Relaxed structures from a DFT study of these cases:
- a 2-atom Cu cluster on Ag(111)
- a single Cu adatom on Ag(111)
- a 3-atom Cu cluster on Ag(111)
- a 4-atom Cu cluster on Ag(111)
- a 5-atom Cu cluster on Ag(111)
- a 6-atom Cu cluster on Ag(111)

They can include metastable forms and reference structures, such as a clean host or a free molecule. Learned potentials proposed many of the starting structures, and made any amorphous part.

A slab (Ag64Cu4), relaxed in PBEsol with the first 32 atoms held:
68
Lattice="11.467 0 0 5.7335 9.9307 0 0 0 25.4569" pbc="T T F"
Ag 1.433 0.827 1.989
Ag 4.3 0.827 1.989
Ag 7.167 0.827 1.989
Ag 10.034 0.827 1.989
Ag 2.867 3.31 1.989
Ag 5.734 3.31 1.989
Ag 8.601 3.31 1.989
Ag 11.467 3.31 1.989
Ag 4.3 5.793 1.989
Ag 7.167 5.793 1.989
Ag 10.034 5.793 1.989
Ag 12.901 5.793 1.989
Ag 5.734 8.275 1.989
Ag 8.601 8.275 1.989
Ag 11.467 8.275 1.989
Ag 14.333 8.275 1.989
Ag 2.867 1.655 4.33
Ag 5.734 1.655 4.33
Ag 8.601 1.655 4.33
Ag 11.467 1.655 4.33
Ag 4.3 4.138 4.33
Ag 7.167 4.138 4.33
Ag 10.034 4.138 4.33
Ag 12.901 4.138 4.33
Ag 5.734 6.621 4.33
Ag 8.601 6.621 4.33
Ag 11.467 6.621 4.33
Ag 14.333 6.621 4.33
Ag 7.167 9.103 4.33
Ag 10.034 9.103 4.33
Ag 12.9 9.103 4.33
Ag 15.767 9.103 4.33
Ag 2.866 -0.001 6.626
Ag 5.742 0.002 6.645
Ag 11.458 0.002 6.645
Ag 4.306 2.488 6.645
Ag 7.144 2.469 6.603
Ag 10.056 2.469 6.603
Ag 12.894 2.488 6.645
Ag 8.6 4.991 6.603
Ag 7.165 7.439 6.645
Ag 10.035 7.439 6.645
Ag 8.6 0.004 6.65
Ag 2.866 4.966 6.651
Ag 5.737 4.963 6.65
Ag 11.463 4.963 6.65
Ag 4.298 7.447 6.651
Ag 12.901 7.447 6.651
Ag 8.6 3.31 8.762
Ag 1.438 0.824 8.947
Ag 4.295 0.825 8.947
Ag 8.6 8.28 8.947
Ag 7.156 0.813 9.011
Ag 10.044 0.812 9.011
Ag 2.866 3.307 8.952
Ag 5.715 3.308 9.01
Ag 11.485 3.308 9.011
Ag 4.303 5.79 8.973
Ag 7.159 5.809 9.011
Ag 10.04 5.809 9.011
Ag 12.896 5.79 8.973
Ag 5.736 8.277 8.952
Ag 11.464 8.277 8.952
Ag 14.333 8.28 8.973
Cu 8.6 1.888 10.896
Cu 7.369 4.021 10.896
Cu 9.831 4.021 10.896
Cu 8.6 3.31 12.768

A slab (Ag64Cu5), relaxed in r2SCAN+rVV10 with the first 32 atoms held:
69
Lattice="11.5315 0 0 5.7657 9.9866 0 0 0 25.6" pbc="T T F"
Ag 1.441 0.832 2
Ag 4.324 0.832 2
Ag 7.207 0.832 2
Ag 10.09 0.832 2
Ag 2.883 3.329 2
Ag 5.766 3.329 2
Ag 8.649 3.329 2
Ag 11.532 3.329 2
Ag 4.324 5.826 2
Ag 7.207 5.826 2
Ag 10.09 5.826 2
Ag 12.973 5.826 2
Ag 5.766 8.322 2
Ag 8.649 8.322 2
Ag 11.532 8.322 2
Ag 14.414 8.322 2
Ag 2.883 1.664 4.354
Ag 5.766 1.664 4.354
Ag 8.649 1.664 4.354
Ag 11.532 1.664 4.354
Ag 4.324 4.161 4.354
Ag 7.207 4.161 4.354
Ag 10.09 4.161 4.354
Ag 12.973 4.161 4.354
Ag 5.766 6.658 4.354
Ag 8.649 6.658 4.354
Ag 11.532 6.658 4.354
Ag 14.414 6.658 4.354
Ag 7.207 9.154 4.354
Ag 10.09 9.154 4.354
Ag 12.973 9.154 4.354
Ag 15.856 9.154 4.354
Ag 5.744 4.981 6.638
Ag 8.671 4.977 6.637
Ag 7.205 7.517 6.637
Ag 5.781 0.012 6.702
Ag 11.519 0.003 6.672
Ag 4.309 2.482 6.659
Ag 7.209 2.495 6.686
Ag 10.087 2.484 6.672
Ag 12.96 2.489 6.667
Ag 11.519 5.005 6.691
Ag 14.394 4.987 6.659
Ag 10.09 7.489 6.704
Ag 12.991 7.497 6.702
Ag 15.855 7.492 6.687
Ag 8.653 9.969 6.691
Ag 14.399 9.978 6.729
Ag 7.214 5.829 8.808
Ag 1.451 0.838 9.018
Ag 4.324 0.81 9.026
Ag 2.841 3.304 9.008
Ag 5.667 3.3 8.975
Ag 8.727 3.314 9.01
Ag 11.541 3.334 9.018
Ag 4.25 5.754 8.976
Ag 12.954 5.835 9.026
Ag 11.559 8.338 9.014
Ag 5.793 8.397 9.01
Ag 10.091 0.833 9.052
Ag 7.213 0.871 9.141
Ag 10.098 5.84 9.105
Ag 8.665 8.321 9.105
Ag 14.451 8.307 9.141
Cu 7.147 2.943 10.98
Cu 5.908 5.074 10.985
Cu 8.336 5.061 10.974
Cu 4.682 7.213 10.981
Cu 7.11 7.184 10.975

A slab (Ag64Cu5), relaxed in r2SCAN+rVV10 with the first 32 atoms held:
69
Lattice="11.5315 0 0 5.7657 9.9866 0 0 0 25.6" pbc="T T F"
Ag 1.441 0.832 2
Ag 4.324 0.832 2
Ag 7.207 0.832 2
Ag 10.09 0.832 2
Ag 2.883 3.329 2
Ag 5.766 3.329 2
Ag 8.649 3.329 2
Ag 11.532 3.329 2
Ag 4.324 5.826 2
Ag 7.207 5.826 2
Ag 10.09 5.826 2
Ag 12.973 5.826 2
Ag 5.766 8.322 2
Ag 8.649 8.322 2
Ag 11.532 8.322 2
Ag 14.414 8.322 2
Ag 2.883 1.664 4.354
Ag 5.766 1.664 4.354
Ag 8.649 1.664 4.354
Ag 11.532 1.664 4.354
Ag 4.324 4.161 4.354
Ag 7.207 4.161 4.354
Ag 10.09 4.161 4.354
Ag 12.973 4.161 4.354
Ag 5.766 6.658 4.354
Ag 8.649 6.658 4.354
Ag 11.532 6.658 4.354
Ag 14.414 6.658 4.354
Ag 7.207 9.154 4.354
Ag 10.09 9.154 4.354
Ag 12.973 9.154 4.354
Ag 15.856 9.154 4.354
Ag 7.206 2.526 6.644
Ag 11.505 9.97 6.64
Ag 14.438 9.97 6.64
Ag 1.44 2.496 6.693
Ag 4.334 2.5 6.685
Ag 10.078 2.5 6.685
Ag 2.889 4.996 6.681
Ag 5.772 4.991 6.696
Ag 8.64 4.991 6.695
Ag 11.524 4.996 6.68
Ag 4.348 7.489 6.679
Ag 7.206 7.518 6.727
Ag 10.065 7.489 6.679
Ag 12.972 7.482 6.654
Ag 5.768 9.984 6.693
Ag 8.645 9.984 6.692
Ag 7.206 0.836 8.807
Ag 1.44 0.83 9.045
Ag 4.273 0.89 9.014
Ag 10.139 0.889 9.014
Ag 2.885 3.34 9.026
Ag 11.526 3.34 9.025
Ag 4.343 5.818 9.029
Ag 10.069 5.817 9.026
Ag 12.971 5.779 9.02
Ag 7.207 5.859 9.026
Ag 11.552 8.224 8.973
Ag 14.391 8.224 8.973
Ag 5.776 3.347 9.101
Ag 8.635 3.347 9.101
Ag 5.736 8.347 9.141
Ag 8.677 8.347 9.139
Cu 5.981 1.433 10.968
Cu 8.434 1.431 10.969
Cu 10.507 9.324 10.981
Cu 12.972 9.319 10.979
Cu 15.439 9.322 10.98

A slab (Ag64Cu5), relaxed in r2SCAN+rVV10 with the first 32 atoms held:
69
Lattice="11.5315 0 0 5.7657 9.9866 0 0 0 25.6" pbc="T T F"
Ag 1.441 0.832 2
Ag 4.324 0.832 2
Ag 7.207 0.832 2
Ag 10.09 0.832 2
Ag 2.883 3.329 2
Ag 5.766 3.329 2
Ag 8.649 3.329 2
Ag 11.532 3.329 2
Ag 4.324 5.826 2
Ag 7.207 5.826 2
Ag 10.09 5.826 2
Ag 12.973 5.826 2
Ag 5.766 8.322 2
Ag 8.649 8.322 2
Ag 11.532 8.322 2
Ag 14.414 8.322 2
Ag 2.883 1.664 4.354
Ag 5.766 1.664 4.354
Ag 8.649 1.664 4.354
Ag 11.532 1.664 4.354
Ag 4.324 4.161 4.354
Ag 7.207 4.161 4.354
Ag 10.09 4.161 4.354
Ag 12.973 4.161 4.354
Ag 5.766 6.658 4.354
Ag 8.649 6.658 4.354
Ag 11.532 6.658 4.354
Ag 14.414 6.658 4.354
Ag 7.207 9.154 4.354
Ag 10.09 9.154 4.354
Ag 12.973 9.154 4.354
Ag 15.856 9.154 4.354
Ag 5.744 4.983 6.635
Ag 8.675 4.981 6.645
Ag 7.208 7.518 6.636
Ag 2.873 0.011 6.67
Ag 5.764 0.004 6.683
Ag 8.65 0.003 6.69
Ag 4.312 2.504 6.67
Ag 7.208 2.496 6.667
Ag 10.105 2.493 6.684
Ag 12.947 2.514 6.697
Ag 2.905 5.009 6.705
Ag 11.545 4.987 6.684
Ag 4.343 7.482 6.716
Ag 10.094 7.494 6.668
Ag 12.974 7.492 6.691
Ag 5.766 9.965 6.705
Ag 7.191 5.838 8.809
Ag 4.31 0.845 9.001
Ag 7.199 0.824 9.028
Ag 10.104 0.812 9.028
Ag 1.424 0.861 9.018
Ag 8.649 3.25 8.991
Ag 2.853 3.337 9.018
Ag 5.719 3.297 9.001
Ag 13.002 5.831 9.028
Ag 10.163 5.87 8.992
Ag 11.539 8.34 9.029
Ag 14.434 8.316 9.033
Ag 8.656 8.384 9.003
Ag 4.35 5.819 9.147
Ag 5.788 8.311 9.149
Ag 11.48 3.364 9.158
Cu 7.172 4.255 10.871
Cu 8.554 6.646 10.871
Cu 9.561 4.469 11.095
Cu 6.158 6.437 11.095
Cu 7.856 5.454 12.714

A slab (Ag64Cu5), relaxed in r2SCAN+rVV10 with the first 32 atoms held:
69
Lattice="11.5315 0 0 5.7657 9.9866 0 0 0 25.6" pbc="T T F"
Ag 1.441 0.832 2
Ag 4.324 0.832 2
Ag 7.207 0.832 2
Ag 10.09 0.832 2
Ag 2.883 3.329 2
Ag 5.766 3.329 2
Ag 8.649 3.329 2
Ag 11.532 3.329 2
Ag 4.324 5.826 2
Ag 7.207 5.826 2
Ag 10.09 5.826 2
Ag 12.973 5.826 2
Ag 5.766 8.322 2
Ag 8.649 8.322 2
Ag 11.532 8.322 2
Ag 14.414 8.322 2
Ag 2.883 1.664 4.354
Ag 5.766 1.664 4.354
Ag 8.649 1.664 4.354
Ag 11.532 1.664 4.354
Ag 4.324 4.161 4.354
Ag 7.207 4.161 4.354
Ag 10.09 4.161 4.354
Ag 12.973 4.161 4.354
Ag 5.766 6.658 4.354
Ag 8.649 6.658 4.354
Ag 11.532 6.658 4.354
Ag 14.414 6.658 4.354
Ag 7.207 9.154 4.354
Ag 10.09 9.154 4.354
Ag 12.973 9.154 4.354
Ag 15.856 9.154 4.354
Ag 2.863 0.009 6.628
Ag 4.319 2.537 6.627
Ag 7.169 7.471 6.627
Ag 10.12 7.479 6.645
Ag 11.553 9.964 6.646
Ag 8.637 0.005 6.7
Ag 1.442 2.497 6.694
Ag 7.198 2.477 6.704
Ag 10.093 2.493 6.685
Ag 2.879 4.979 6.7
Ag 5.776 4.986 6.697
Ag 8.659 5.008 6.704
Ag 11.52 4.998 6.7
Ag 4.334 7.497 6.7
Ag 12.986 7.48 6.681
Ag 5.764 9.983 6.694
Ag 4.356 0.888 8.806
Ag 8.617 8.262 8.806
Ag 10.067 0.836 9.024
Ag 1.39 0.86 9.049
Ag 8.642 3.33 9.013
Ag 11.515 3.344 9.025
Ag 4.328 5.822 9.018
Ag 12.988 5.805 9.029
Ag 11.585 8.288 9.043
Ag 14.438 8.317 9.028
Ag 7.183 0.811 9.13
Ag 2.88 3.303 9.126
Ag 5.763 3.331 9.055
Ag 7.203 5.824 9.055
Ag 10.095 5.852 9.131
Ag 5.787 8.336 9.125
Cu 5.298 0.008 10.979
Cu 3.123 1.276 10.977
Cu 9.846 7.88 10.981
Cu 7.667 9.141 10.976
Cu 9.363 9.572 12.574

A slab (Ag64Cu5), relaxed in RPBE with the first 32 atoms held:
69
Lattice="11.9102 0 0 5.9551 10.3145 0 0 0 26.4407" pbc="T T F"
Ag 1.488 0.859 2.066
Ag 4.466 0.859 2.066
Ag 7.444 0.859 2.066
Ag 10.421 0.859 2.066
Ag 2.978 3.438 2.066
Ag 5.955 3.438 2.066
Ag 8.933 3.438 2.066
Ag 11.911 3.438 2.066
Ag 4.466 6.017 2.066
Ag 7.444 6.017 2.066
Ag 10.421 6.017 2.066
Ag 13.399 6.017 2.066
Ag 5.955 8.595 2.066
Ag 8.933 8.595 2.066
Ag 11.911 8.595 2.066
Ag 14.887 8.595 2.066
Ag 2.978 1.719 4.497
Ag 5.955 1.719 4.497
Ag 8.933 1.719 4.497
Ag 11.911 1.719 4.497
Ag 4.466 4.298 4.497
Ag 7.444 4.298 4.497
Ag 10.421 4.298 4.497
Ag 13.399 4.298 4.497
Ag 5.955 6.877 4.497
Ag 8.933 6.877 4.497
Ag 11.911 6.877 4.497
Ag 14.887 6.877 4.497
Ag 7.444 9.455 4.497
Ag 10.421 9.455 4.497
Ag 13.399 9.455 4.497
Ag 16.377 9.455 4.497
Ag 1.489 2.578 6.898
Ag 4.479 2.576 6.899
Ag 7.444 2.605 6.855
Ag 10.409 2.576 6.899
Ag 2.986 5.16 6.883
Ag 5.964 5.151 6.906
Ag 8.923 5.151 6.906
Ag 11.902 5.16 6.883
Ag 4.487 7.74 6.892
Ag 10.4 7.74 6.893
Ag 13.399 7.734 6.872
Ag 7.444 7.773 6.944
Ag 8.936 10.313 6.907
Ag 11.888 10.301 6.857
Ag 14.91 10.301 6.857
Ag 17.862 10.313 6.907
Ag 7.444 0.874 9.099
Ag 1.489 0.859 9.317
Ag 4.414 0.922 9.321
Ag 10.474 0.922 9.321
Ag 2.98 3.452 9.298
Ag 11.908 3.452 9.299
Ag 4.487 6.007 9.298
Ag 10.401 6.006 9.299
Ag 13.399 5.967 9.287
Ag 7.444 6.053 9.302
Ag 11.937 8.494 9.275
Ag 14.861 8.494 9.275
Ag 5.964 3.451 9.398
Ag 8.923 3.451 9.398
Ag 5.912 8.627 9.445
Ag 8.975 8.627 9.445
Cu 6.186 1.476 11.334
Cu 8.703 1.475 11.334
Cu 10.872 9.637 11.349
Cu 13.399 9.636 11.348
Cu 15.927 9.636 11.348

A slab (Ag64Cu5), relaxed in PBEsol with the first 32 atoms held:
69
Lattice="11.467 0 0 5.7335 9.9307 0 0 0 25.4569" pbc="T T F"
Ag 1.433 0.827 1.989
Ag 4.3 0.827 1.989
Ag 7.167 0.827 1.989
Ag 10.034 0.827 1.989
Ag 2.867 3.31 1.989
Ag 5.734 3.31 1.989
Ag 8.601 3.31 1.989
Ag 11.467 3.31 1.989
Ag 4.3 5.793 1.989
Ag 7.167 5.793 1.989
Ag 10.034 5.793 1.989
Ag 12.901 5.793 1.989
Ag 5.734 8.275 1.989
Ag 8.601 8.275 1.989
Ag 11.467 8.275 1.989
Ag 14.333 8.275 1.989
Ag 2.867 1.655 4.33
Ag 5.734 1.655 4.33
Ag 8.601 1.655 4.33
Ag 11.467 1.655 4.33
Ag 4.3 4.138 4.33
Ag 7.167 4.138 4.33
Ag 10.034 4.138 4.33
Ag 12.901 4.138 4.33
Ag 5.734 6.621 4.33
Ag 8.601 6.621 4.33
Ag 11.467 6.621 4.33
Ag 14.333 6.621 4.33
Ag 7.167 9.103 4.33
Ag 10.034 9.103 4.33
Ag 12.9 9.103 4.33
Ag 15.767 9.103 4.33
Ag 4.311 2.485 6.646
Ag 7.167 2.51 6.607
Ag 10.022 2.485 6.646
Ag 2.873 4.969 6.639
Ag 11.46 4.969 6.639
Ag 4.323 7.448 6.64
Ag 10.01 7.448 6.64
Ag 12.9 7.442 6.616
Ag 11.443 9.916 6.603
Ag 14.357 9.916 6.603
Ag 1.433 2.482 6.651
Ag 5.741 4.963 6.654
Ag 8.592 4.963 6.654
Ag 7.167 7.477 6.686
Ag 5.735 9.929 6.652
Ag 8.598 9.929 6.652
Ag 7.167 0.832 8.761
Ag 11.488 8.181 8.921
Ag 14.312 8.181 8.921
Ag 1.433 0.827 8.981
Ag 4.251 0.884 8.96
Ag 10.082 0.884 8.96
Ag 2.869 3.323 8.961
Ag 5.745 3.329 9.037
Ag 8.588 3.328 9.037
Ag 11.464 3.323 8.961
Ag 12.9 5.748 8.956
Ag 4.319 5.785 8.965
Ag 7.167 5.827 8.963
Ag 10.014 5.785 8.965
Ag 5.704 8.301 9.075
Ag 8.63 8.301 9.075
Cu 5.942 1.432 10.909
Cu 8.393 1.431 10.909
Cu 10.437 9.269 10.922
Cu 12.901 9.263 10.919
Cu 15.365 9.268 10.922

A slab (Ag64Cu5), relaxed in RPBE with the first 32 atoms held:
69
Lattice="11.9102 0 0 5.9551 10.3145 0 0 0 26.4407" pbc="T T F"
Ag 1.488 0.859 2.066
Ag 4.466 0.859 2.066
Ag 7.444 0.859 2.066
Ag 10.421 0.859 2.066
Ag 2.978 3.438 2.066
Ag 5.955 3.438 2.066
Ag 8.933 3.438 2.066
Ag 11.911 3.438 2.066
Ag 4.466 6.017 2.066
Ag 7.444 6.017 2.066
Ag 10.421 6.017 2.066
Ag 13.399 6.017 2.066
Ag 5.955 8.595 2.066
Ag 8.933 8.595 2.066
Ag 11.911 8.595 2.066
Ag 14.887 8.595 2.066
Ag 2.978 1.719 4.497
Ag 5.955 1.719 4.497
Ag 8.933 1.719 4.497
Ag 11.911 1.719 4.497
Ag 4.466 4.298 4.497
Ag 7.444 4.298 4.497
Ag 10.421 4.298 4.497
Ag 13.399 4.298 4.497
Ag 5.955 6.877 4.497
Ag 8.933 6.877 4.497
Ag 11.911 6.877 4.497
Ag 14.887 6.877 4.497
Ag 7.444 9.455 4.497
Ag 10.421 9.455 4.497
Ag 13.399 9.455 4.497
Ag 16.377 9.455 4.497
Ag 5.936 5.148 6.848
Ag 7.442 7.756 6.848
Ag 2.963 0.001 6.881
Ag 5.949 0.003 6.884
Ag 8.932 0.002 6.894
Ag 4.458 2.59 6.881
Ag 7.448 2.58 6.881
Ag 10.426 2.58 6.901
Ag 13.366 2.598 6.903
Ag 8.951 5.146 6.863
Ag 3.004 5.172 6.914
Ag 11.911 5.152 6.901
Ag 4.486 7.724 6.926
Ag 10.421 7.731 6.881
Ag 13.397 7.735 6.894
Ag 5.955 10.284 6.915
Ag 7.415 6.034 9.111
Ag 7.432 0.846 9.298
Ag 10.431 0.834 9.299
Ag 1.467 0.886 9.292
Ag 4.447 0.871 9.27
Ag 2.944 3.444 9.292
Ag 5.915 3.407 9.3
Ag 8.925 3.36 9.304
Ag 13.426 6.021 9.299
Ag 10.486 6.063 9.304
Ag 8.94 8.646 9.3
Ag 11.915 8.613 9.298
Ag 14.902 8.587 9.309
Ag 11.843 3.477 9.458
Ag 4.492 6.014 9.454
Ag 5.971 8.574 9.454
Cu 7.403 4.404 11.243
Cu 8.82 6.858 11.243
Cu 9.853 4.626 11.484
Cu 6.362 6.642 11.481
Cu 8.101 5.638 13.16

A slab (Ag64Cu5), relaxed in PBEsol with the first 32 atoms held:
69
Lattice="11.467 0 0 5.7335 9.9307 0 0 0 25.4569" pbc="T T F"
Ag 1.433 0.827 1.989
Ag 4.3 0.827 1.989
Ag 7.167 0.827 1.989
Ag 10.034 0.827 1.989
Ag 2.867 3.31 1.989
Ag 5.734 3.31 1.989
Ag 8.601 3.31 1.989
Ag 11.467 3.31 1.989
Ag 4.3 5.793 1.989
Ag 7.167 5.793 1.989
Ag 10.034 5.793 1.989
Ag 12.901 5.793 1.989
Ag 5.734 8.275 1.989
Ag 8.601 8.275 1.989
Ag 11.467 8.275 1.989
Ag 14.333 8.275 1.989
Ag 2.867 1.655 4.33
Ag 5.734 1.655 4.33
Ag 8.601 1.655 4.33
Ag 11.467 1.655 4.33
Ag 4.3 4.138 4.33
Ag 7.167 4.138 4.33
Ag 10.034 4.138 4.33
Ag 12.901 4.138 4.33
Ag 5.734 6.621 4.33
Ag 8.601 6.621 4.33
Ag 11.467 6.621 4.33
Ag 14.333 6.621 4.33
Ag 7.167 9.103 4.33
Ag 10.034 9.103 4.33
Ag 12.9 9.103 4.33
Ag 15.767 9.103 4.33
Ag 2.855 0.01 6.629
Ag 5.73 0.003 6.641
Ag 8.6 0.001 6.649
Ag 4.286 2.488 6.628
Ag 7.166 2.481 6.628
Ag 10.045 2.478 6.644
Ag 5.711 4.955 6.598
Ag 8.624 4.953 6.607
Ag 11.477 4.958 6.644
Ag 12.9 7.449 6.649
Ag 7.166 7.474 6.598
Ag 10.035 7.45 6.628
Ag 12.873 2.499 6.656
Ag 2.886 4.979 6.663
Ag 4.317 7.439 6.676
Ag 5.732 9.908 6.664
Ag 7.15 5.804 8.763
Ag 4.283 0.839 8.939
Ag 8.598 3.233 8.938
Ag 5.684 3.277 8.944
Ag 10.101 5.835 8.938
Ag 8.605 8.337 8.944
Ag 7.156 0.817 8.966
Ag 10.044 0.805 8.966
Ag 1.413 0.855 8.955
Ag 2.834 3.316 8.955
Ag 12.926 5.797 8.966
Ag 11.471 8.292 8.966
Ag 14.35 8.268 8.97
Ag 11.412 3.343 9.092
Ag 4.322 5.785 9.086
Ag 5.753 8.262 9.086
Cu 7.126 4.226 10.816
Cu 8.505 6.613 10.816
Cu 9.511 4.44 11.039
Cu 6.112 6.404 11.036
Cu 7.808 5.424 12.662

A slab (Ag64Cu6), relaxed in r2SCAN+rVV10 with the first 32 atoms held:
70
Lattice="11.5315 0 0 5.7657 9.9866 0 0 0 25.6" pbc="T T F"
Ag 1.441 0.832 2
Ag 4.324 0.832 2
Ag 7.207 0.832 2
Ag 10.09 0.832 2
Ag 2.883 3.329 2
Ag 5.766 3.329 2
Ag 8.649 3.329 2
Ag 11.532 3.329 2
Ag 4.324 5.826 2
Ag 7.207 5.826 2
Ag 10.09 5.826 2
Ag 12.973 5.826 2
Ag 5.766 8.322 2
Ag 8.649 8.322 2
Ag 11.532 8.322 2
Ag 14.414 8.322 2
Ag 2.883 1.664 4.354
Ag 5.766 1.664 4.354
Ag 8.649 1.664 4.354
Ag 11.532 1.664 4.354
Ag 4.324 4.161 4.354
Ag 7.207 4.161 4.354
Ag 10.09 4.161 4.354
Ag 12.973 4.161 4.354
Ag 5.766 6.658 4.354
Ag 8.649 6.658 4.354
Ag 11.532 6.658 4.354
Ag 14.414 6.658 4.354
Ag 7.207 9.154 4.354
Ag 10.09 9.154 4.354
Ag 12.973 9.154 4.354
Ag 15.856 9.154 4.354
Ag 5.737 4.976 6.634
Ag 8.673 4.977 6.634
Ag 7.205 7.519 6.634
Ag 0.011 0.016 6.689
Ag 2.869 0.016 6.689
Ag 5.757 0.003 6.681
Ag 8.654 0.003 6.682
Ag 4.301 2.497 6.689
Ag 7.205 2.495 6.663
Ag 10.109 2.497 6.689
Ag 2.872 4.973 6.689
Ag 11.539 4.973 6.689
Ag 4.322 7.488 6.663
Ag 10.089 7.489 6.663
Ag 12.971 7.481 6.682
Ag 12.971 2.495 6.771
Ag 7.205 5.824 8.8
Ag 4.309 0.837 9.042
Ag 7.203 0.804 9.018
Ag 10.098 0.837 9.045
Ag 5.782 3.255 8.997
Ag 8.626 3.254 8.998
Ag 12.97 5.81 9.042
Ag 4.268 5.876 8.997
Ag 10.14 5.876 8.997
Ag 5.689 8.339 8.998
Ag 8.718 8.339 8.997
Ag 11.549 8.332 9.018
Ag 14.389 8.332 9.018
Ag 1.439 0.801 9.158
Ag 2.905 3.341 9.156
Ag 11.503 3.341 9.158
Cu 4.755 4.41 10.996
Cu 7.205 4.411 10.991
Cu 9.656 4.408 10.995
Cu 5.982 6.531 10.991
Cu 8.428 6.53 10.991
Cu 7.205 8.655 10.995

A slab (Ag64Cu6), relaxed in r2SCAN+rVV10 with the first 32 atoms held:
70
Lattice="11.5315 0 0 5.7657 9.9866 0 0 0 25.6" pbc="T T F"
Ag 1.441 0.832 2
Ag 4.324 0.832 2
Ag 7.207 0.832 2
Ag 10.09 0.832 2
Ag 2.883 3.329 2
Ag 5.766 3.329 2
Ag 8.649 3.329 2
Ag 11.532 3.329 2
Ag 4.324 5.826 2
Ag 7.207 5.826 2
Ag 10.09 5.826 2
Ag 12.973 5.826 2
Ag 5.766 8.322 2
Ag 8.649 8.322 2
Ag 11.532 8.322 2
Ag 14.414 8.322 2
Ag 2.883 1.664 4.354
Ag 5.766 1.664 4.354
Ag 8.649 1.664 4.354
Ag 11.532 1.664 4.354
Ag 4.324 4.161 4.354
Ag 7.207 4.161 4.354
Ag 10.09 4.161 4.354
Ag 12.973 4.161 4.354
Ag 5.766 6.658 4.354
Ag 8.649 6.658 4.354
Ag 11.532 6.658 4.354
Ag 14.414 6.658 4.354
Ag 7.207 9.154 4.354
Ag 10.09 9.154 4.354
Ag 12.973 9.154 4.354
Ag 15.856 9.154 4.354
Ag 7.193 2.476 6.624
Ag 5.74 4.974 6.64
Ag 8.672 5.005 6.61
Ag 7.198 7.528 6.645
Ag 5.766 0.001 6.69
Ag 8.656 0.004 6.694
Ag 11.516 0 6.724
Ag 4.296 2.486 6.676
Ag 10.13 2.478 6.652
Ag 12.978 2.512 6.725
Ag 2.879 4.986 6.693
Ag 11.534 4.989 6.696
Ag 4.331 7.487 6.697
Ag 10.08 7.496 6.688
Ag 12.975 7.487 6.698
Ag 8.634 9.976 6.698
Ag 8.644 3.33 8.807
Ag 7.206 5.83 8.806
Ag 1.43 0.846 9.033
Ag 4.295 0.807 9.027
Ag 5.788 3.215 8.959
Ag 12.982 5.817 9.043
Ag 4.278 5.864 9.026
Ag 10.157 5.869 9.038
Ag 11.526 8.324 9.026
Ag 14.418 8.333 9.041
Ag 7.2 0.776 9.059
Ag 10.074 0.841 9.134
Ag 2.916 3.337 9.137
Ag 11.527 3.341 9.129
Ag 5.766 8.331 9.123
Ag 8.634 8.311 9.121
Cu 8.448 2.078 10.953
Cu 7.217 4.215 11.012
Cu 9.658 4.198 10.973
Cu 4.743 4.28 10.982
Cu 6.003 6.348 10.973
Cu 8.454 6.331 10.975

A slab (Ag64Cu6), relaxed in r2SCAN+rVV10 with the first 32 atoms held:
70
Lattice="11.5315 0 0 5.7657 9.9866 0 0 0 25.6" pbc="T T F"
Ag 1.441 0.832 2
Ag 4.324 0.832 2
Ag 7.207 0.832 2
Ag 10.09 0.832 2
Ag 2.883 3.329 2
Ag 5.766 3.329 2
Ag 8.649 3.329 2
Ag 11.532 3.329 2
Ag 4.324 5.826 2
Ag 7.207 5.826 2
Ag 10.09 5.826 2
Ag 12.973 5.826 2
Ag 5.766 8.322 2
Ag 8.649 8.322 2
Ag 11.532 8.322 2
Ag 14.414 8.322 2
Ag 2.883 1.664 4.354
Ag 5.766 1.664 4.354
Ag 8.649 1.664 4.354
Ag 11.532 1.664 4.354
Ag 4.324 4.161 4.354
Ag 7.207 4.161 4.354
Ag 10.09 4.161 4.354
Ag 12.973 4.161 4.354
Ag 5.766 6.658 4.354
Ag 8.649 6.658 4.354
Ag 11.532 6.658 4.354
Ag 14.414 6.658 4.354
Ag 7.207 9.154 4.354
Ag 10.09 9.154 4.354
Ag 12.973 9.154 4.354
Ag 15.856 9.154 4.354
Ag 11.526 0.05 6.641
Ag 8.689 4.964 6.64
Ag 7.233 7.505 6.615
Ag 5.77 0.002 6.695
Ag 1.449 2.51 6.687
Ag 4.33 2.502 6.688
Ag 7.205 2.504 6.702
Ag 10.069 2.485 6.722
Ag 2.887 4.996 6.664
Ag 5.777 4.987 6.655
Ag 11.546 4.993 6.687
Ag 10.088 7.493 6.703
Ag 12.981 7.493 6.688
Ag 15.856 7.503 6.655
Ag 8.65 9.983 6.703
Ag 14.419 9.981 6.702
Ag 4.388 5.862 8.929
Ag 7.324 5.855 8.852
Ag 5.849 8.409 8.852
Ag 4.325 0.837 9.033
Ag 7.212 0.835 9.032
Ag 1.451 0.86 9.041
Ag 2.854 3.328 9.044
Ag 11.499 3.31 9.021
Ag 10.119 5.82 9.041
Ag 12.957 5.801 9.044
Ag 11.536 8.32 9.033
Ag 10.084 0.795 9.124
Ag 5.753 3.293 9.068
Ag 8.613 3.343 9.125
Ag 8.674 8.337 9.122
Ag 14.377 8.329 9.069
Cu 6.871 7.296 10.925
Cu 4.224 4.325 10.997
Cu 6.622 4.787 11.008
Cu 14.506 6.488 10.997
Cu 16.105 8.333 11.009
Cu 5.081 6.262 12.059
